Relaxed crystal structures

Sm2InTe (Cmcm), relaxed in r2SCAN+rVV10:
{"group": "Cmcm", "cell": {"a": 4.545, "b": 24.012, "c": 4.367}, "sites": [["Sm", "4c", 0, 0.064, 0.25], ["Sm", "4c", 0, 0.3236, 0.25], ["In", "4c", 0, 0.4581, 0.25], ["Te", "4c", 0, 0.1924, 0.25]]}

Sm2InTe (R-3m), relaxed in r2SCAN+rVV10:
{"group": "R-3m", "cell": {"a": 4.229, "c": 23.746}, "sites": [["In", "3a", 0, 0, 0], ["Te", "3b", 0, 0, 0.5], ["Sm", "6c", 0, 0, 0.2491]]}

InSnSe3 (P-31m), relaxed in r2SCAN+rVV10:
{"group": "P-31m", "cell": {"a": 6.791, "c": 6.957}, "sites": [["In", "2c", "1/3", "2/3", 0], ["Sn", "2e", 0, 0, 0.1935], ["Se", "6k", 0.3691, 0, 0.2595]]}
